Relaxed crystal structures

HfTi5N6 (C2/m), relaxed in r2SCAN:
{"group": "C2/m", "cell": {"a": 9.595, "b": 4.293, "c": 6.077, "beta": 108.31}, "sites": [["Hf", "2a", 0, 0, 0], ["Ti", "2c", 0, 0, 0.5], ["Ti", "4i", 0.328, 0, 0.6591], ["Ti", "4i", 0.3359, 0, 0.1786], ["N", "2b", 0, 0.5, 0], ["N", "2d", 0, 0.5, 0.5], ["N", "4i", 0.1702, 0, 0.8325], ["N", "4i", 0.1678, 0, 0.3375]]}
